Relaxed surfaces of CoMn3N4 (C2/m)

Miller indices refer to the conventional cell with roughly a = 9.7 Å, b = 2.9 Å, c = 5.1 Å, beta = 100.0°. A slab's termination, or an adsorbate's site, needn't be the most stable one. Unless it was free, the lattice is the bulk crystal's, which may come from another functional.

A (31-1) slab (6 Co, 18 Mn and 24 N atoms), relaxed in r2SCAN:
48
Lattice="5.8642 0 0 2.9357 5.8452 0 0 0 24.5705" pbc="T T F"
Mn 5.874 0.026 7.196
N 1.472 1.434 7.208
N 4.409 1.474 7.215
Mn 2.951 2.927 7.187
Co 5.861 2.938 7.185
N 4.407 4.378 7.24
N 7.343 4.382 7.201
Mn 5.861 5.789 7.185
Mn 1.457 1.413 9.206
Mn 4.413 1.506 9.212
N 5.869 2.887 9.245
Co 4.398 4.386 9.208
Mn 7.339 4.387 9.207
N 5.867 0.024 9.288
N 2.94 2.938 9.255
N 5.868 5.831 9.258
N 4.408 4.358 11.245
N 1.474 1.459 11.254
N 4.39 1.486 11.271
Mn 5.854 2.877 11.254
Mn 2.944 2.966 11.268
N 7.325 4.387 11.254
Co 2.935 5.843 11.27
Mn 5.866 5.844 11.262
N 2.922 0.006 13.316
Mn 1.465 1.466 13.309
Co 4.397 1.467 13.3
N 5.871 2.923 13.316
N 2.923 2.952 13.326
Mn 4.388 4.344 13.303
Mn 7.342 4.433 13.316
N 2.941 5.824 13.299
N 4.393 1.44 15.282
N 1.464 1.479 15.313
N 4.392 4.372 15.315
N 7.327 4.422 15.326
Mn 2.939 0.052 15.365
Co 2.934 2.924 15.362
Mn 5.857 2.923 15.363
Mn 2.919 5.804 15.359
N 2.925 2.932 17.33
N 2.924 0.031 17.363
Mn 4.386 1.438 17.375
Mn 1.471 1.52 17.385
N 5.853 2.927 17.369
Mn 4.38 4.383 17.384
Co 7.334 4.372 17.385
N 8.787 5.835 17.356

A (101) slab (10 Co, 30 Mn and 40 N atoms), relaxed in r2SCAN:
80
Lattice="5.8343 0 0 0.1 11.6429 0 0 0 22.6394" pbc="T T F"
Co 0.077 8.734 7.147
Co 2.995 8.734 7.147
Mn 0.107 11.64 7.133
Mn 3.024 11.64 7.133
N 1.472 1.459 7.22
N 4.389 1.459 7.22
Mn 0.031 2.925 7.199
Mn 2.948 2.925 7.199
N 1.489 4.358 7.225
N 4.406 4.358 7.225
Mn 2.945 5.798 7.193
Mn 5.862 5.798 7.193
N 1.479 7.24 7.224
N 4.396 7.24 7.224
N 1.572 10.215 7.21
N 4.489 10.215 7.21
Mn 1.536 7.264 9.209
Mn 4.453 7.264 9.209
Mn 1.451 1.444 9.29
Mn 4.368 1.444 9.29
N 2.937 2.928 9.316
N 5.854 2.928 9.316
Co 1.491 4.362 9.253
Co 4.409 4.362 9.253
N 0.051 5.807 9.305
N 2.969 5.807 9.305
N 2.99 8.73 9.305
N 5.907 8.73 9.305
Mn 1.541 10.194 9.25
Mn 4.458 10.194 9.25
N 3.007 11.639 9.32
N 5.924 11.639 9.32
Co 0 0 11.32
Co 2.917 0 11.32
N 1.492 1.455 11.311
N 4.409 1.455 11.311
Mn 0.049 2.921 11.295
Mn 2.966 2.921 11.295
N 1.507 4.377 11.311
N 4.424 4.377 11.311
Mn 0.05 5.821 11.32
Mn 2.967 5.821 11.32
N 1.51 7.266 11.328
N 4.427 7.266 11.328
Mn 2.969 8.722 11.345
Mn 5.886 8.722 11.345
N 1.526 10.188 11.328
N 4.443 10.188 11.328
N 0.01 0.004 13.319
N 2.927 0.004 13.319
N 0.027 2.913 13.335
N 2.944 2.913 13.335
N 2.966 5.836 13.334
N 5.883 5.836 13.334
N 0.08 8.715 13.324
N 2.997 8.715 13.324
Mn 1.566 10.199 13.35
Mn 4.483 10.199 13.35
Mn 1.476 1.449 13.389
Mn 4.393 1.449 13.389
Mn 1.481 4.379 13.43
Mn 4.398 4.379 13.43
Co 1.526 7.281 13.386
Co 4.443 7.281 13.386
N 1.445 1.428 15.429
N 4.363 1.428 15.429
N 1.538 4.403 15.416
N 4.455 4.403 15.416
Mn 0.072 5.845 15.447
Mn 2.989 5.845 15.447
N 1.528 7.284 15.415
N 4.446 7.284 15.415
Mn 2.986 8.718 15.44
Mn 5.904 8.718 15.44
N 1.545 10.184 15.42
N 4.462 10.184 15.42
Mn 2.911 0.003 15.506
Mn 5.828 0.003 15.506
Co 2.94 2.909 15.492
Co 5.857 2.909 15.492

A (201) slab (8 Co, 24 Mn and 32 N atoms), relaxed in r2SCAN with the first 24 atoms held:
64
Lattice="5.8343 0 0 1.5258 7.5703 0 0 0 26.6076" pbc="T T F"
Mn 2.904 1.143 11.16
Mn 5.821 1.143 11.16
N 2.974 7.308 11.521
N 5.891 7.308 11.521
Mn 1.51 5.912 11.917
Mn 4.427 5.912 11.917
N 2.964 4.517 12.312
N 5.881 4.517 12.312
Mn 1.508 3.112 12.673
Mn 4.425 3.112 12.673
N 2.957 1.712 13.099
N 5.874 1.712 13.099
Co 1.46 0.313 13.509
Co 4.377 0.313 13.509
N 1.49 6.485 13.919
N 4.407 6.485 13.919
Mn 2.938 5.084 14.345
Mn 5.855 5.084 14.345
N 1.482 3.68 14.706
N 4.399 3.68 14.706
Mn 2.936 2.284 15.101
Mn 5.853 2.284 15.101
N 1.473 0.888 15.497
N 4.39 0.888 15.497
Co 1.493 7.281 7.415
Co 4.41 7.281 7.415
N 2.939 6.102 7.575
N 5.856 6.102 7.575
Mn 1.475 4.708 7.982
Mn 4.392 4.708 7.982
N 2.947 3.397 8.391
N 5.864 3.397 8.391
Mn 1.502 2.027 8.71
Mn 4.419 2.027 8.71
N 2.941 0.659 9.105
N 5.859 0.659 9.105
Mn 3.024 6.722 9.51
Mn 5.941 6.722 9.51
N 1.502 5.309 10.016
N 4.419 5.309 10.016
Co 2.948 3.944 10.346
Co 5.865 3.944 10.346
N 1.489 2.589 10.765
N 4.406 2.589 10.765
Mn 1.546 7.086 15.856
Mn 4.464 7.086 15.856
N 2.986 5.636 16.223
N 5.903 5.636 16.223
Co 1.503 4.262 16.67
Co 4.42 4.262 16.67
N 2.942 2.862 17.095
N 5.859 2.862 17.095
Mn 1.461 1.432 17.659
Mn 4.379 1.431 17.659
N 2.906 0.013 17.803
N 5.823 0.013 17.803
Mn 2.967 6.21 18.256
Mn 5.884 6.21 18.256
N 1.507 4.893 18.6
N 4.424 4.893 18.6
Mn 2.961 3.45 18.926
Mn 5.878 3.45 18.926
N 1.513 2.295 19.298
N 4.431 2.295 19.298

A (100) slab (6 Co, 18 Mn and 24 N atoms), relaxed in r2SCAN with the first 16 atoms held:
48
Lattice="5.8642 0 0 2.9277 5.0414 0 0 0 27.3675" pbc="T T F"
N 0.01 0 11.911
N 2.932 0.032 11.897
N 4.406 2.521 11.911
N 7.328 2.553 11.897
Mn 2.945 1.731 13.061
Mn 5.855 1.666 13.122
Mn 4.387 4.186 13.122
Mn 7.341 4.251 13.061
N 1.472 0.843 14.285
N 4.394 0.875 14.272
N 2.926 3.396 14.272
N 5.868 3.364 14.285
Co 0 0 15.47
Mn 2.932 0 15.47
Mn 1.464 2.521 15.47
Co 4.396 2.521 15.47
N 0.03 0.022 7.297
N 4.426 2.543 7.297
N 1.466 2.501 7.366
N 5.863 5.021 7.366
Mn 2.968 1.693 7.93
Mn 5.859 1.691 7.908
Mn 4.391 4.211 7.908
Mn 7.364 4.213 7.93
N 2.974 1.717 9.747
N 5.839 1.684 9.716
N 4.371 4.205 9.716
N 7.37 4.238 9.747
Mn 1.471 0.871 10.679
Co 4.406 0.851 10.663
Co 2.938 3.371 10.663
Mn 5.867 3.392 10.679
N 5.87 1.645 16.687
N 2.929 1.67 16.661
N 4.402 4.165 16.687
N 7.324 4.191 16.661
Mn 4.401 0.82 17.806
Mn 2.933 3.341 17.806
Mn 1.473 0.77 17.889
Mn 5.869 3.291 17.889
N 1.482 2.49 19.126
N 4.389 2.483 19.121
N 2.921 5.003 19.121
N 5.878 5.01 19.126
Co 5.842 1.585 19.971
Co 4.374 4.105 19.971
Mn 2.96 1.637 20.205
Mn 7.356 4.158 20.205
